Relaxed crystal structures

CdAlSbTe (R3m), relaxed in r2SCAN+rVV10:
{"group": "R3m", "cell": {"a": 4.445, "c": 44.405}, "sites": [["Cd", "3a", 0, 0, 0], ["Cd", "3a", 0, 0, 0.2453], ["Al", "3a", 0, 0, 0.7475], ["Al", "3a", 0, 0, 0.4932], ["Sb", "3a", 0, 0, 0.0625], ["Sb", "3a", 0, 0, 0.8083], ["Te", "3a", 0, 0, 0.553], ["Te", "3a", 0, 0, 0.3073]]}
